Relaxed crystal structures

K2ReCl6 (Fm-3m), relaxed in r2SCAN:
{"group": "Fm-3m", "cell": {"a": 9.87}, "sites": [["K", "8c", 0.25, 0.25, 0.25], ["Re", "4a", 0, 0, 0], ["Cl", "24e", 0.2394, 0, 0]]}

K3W2Cl9 (R3), relaxed in r2SCAN:
{"group": "R3", "cell": {"a": 7.217, "c": 24.38}, "sites": [["W", "3a", 0, 0, 0.048], ["W", "3a", 0, 0, 0.9521], ["K", "3a", 0, 0, 0.2163], ["K", "3a", 0, 0, 0.4539], ["K", "3a", 0, 0, 0.6698], ["Cl", "9b", 0.1214, 0.3522, 0.001], ["Cl", "9b", 0.8906, 0.6855, 0.1031], ["Cl", "9b", 0.8853, 0.6761, 0.9007]]}

K2MoCl4 (P4/mmm), relaxed in r2SCAN:
{"group": "P4/mmm", "cell": {"a": 7.334, "c": 7.613}, "sites": [["Mo", "2g", 0, 0, 0.1431], ["K", "2f", 0, 0.5, 0], ["K", "2e", 0, 0.5, 0.5], ["Cl", "8r", 0.2283, 0.2283, 0.2324]]}

KTiCl3 (Pnma), relaxed in r2SCAN:
{"group": "Pnma", "cell": {"a": 6.088, "b": 7.013, "c": 12.068}, "sites": [["Ti", "4c", 0.095, 0.25, 0.2505], ["K", "4c", 0.7292, 0.25, 0.5922], ["Cl", "4c", 0.3469, 0.25, 0.4172], ["Cl", "8d", 0.3452, 0.4983, 0.1671]]}

KMoCl4 (R3), relaxed in r2SCAN:
{"group": "R3", "cell": {"a": 7.123, "c": 35.261}, "sites": [["Mo", "3a", 0, 0, 0], ["Mo", "3a", 0, 0, 0.0871], ["Mo", "3a", 0, 0, 0.9201], ["K", "3a", 0, 0, 0.2044], ["K", "3a", 0, 0, 0.8108], ["K", "3a", 0, 0, 0.3925], ["Cl", "9b", 0.8977, 0.6856, 0.0431], ["Cl", "9b", 0.0955, 0.3199, 0.9624], ["Cl", "9b", 0.1004, 0.3155, 0.1252], ["Cl", "9b", 0.9041, 0.689, 0.8817]]}

K3W2Cl9 (R3m), relaxed in r2SCAN:
{"group": "R3m", "cell": {"a": 7.14, "c": 24.851}, "sites": [["W", "3a", 0, 0, 0.052], ["W", "3a", 0, 0, 0.9502], ["K", "3a", 0, 0, 0.2154], ["K", "3a", 0, 0, 0.4575], ["K", "3a", 0, 0, 0.6699], ["Cl", "9b", 0.1745, 0.349, 0.0016], ["Cl", "9b", 0.84, 0.68, 0.1067], ["Cl", "9b", 0.8359, 0.6718, 0.8985]]}

KNbCl3 (P63/mmc), relaxed in r2SCAN:
{"group": "P6_3/mmc", "cell": {"a": 7.272, "c": 5.649}, "sites": [["K", "2d", "1/3", "2/3", 0.75], ["Nb", "2a", 0, 0, 0], ["Cl", "6h", 0.1717, 0.3434, 0.25]]}

KReCl4 (P4/mmm), relaxed in r2SCAN:
{"group": "P4/mmm", "cell": {"a": 7.299, "c": 7.154}, "sites": [["Re", "2g", 0, 0, 0.1557], ["K", "2e", 0, 0.5, 0.5], ["Cl", "8r", 0.2201, 0.2201, 0.2315]]}

K3W2Cl9 (R32), relaxed in r2SCAN:
{"group": "R32", "cell": {"a": 7.685, "c": 25.995}, "sites": [["W", "6c", 0, 0, 0.0493], ["K", "6c", 0, 0, 0.2063], ["K", "3b", 0, 0, 0.5], ["Cl", "9d", 0.7268, 0, 0], ["Cl", "18f", 0.2445, -0.0235, 0.1045]]}
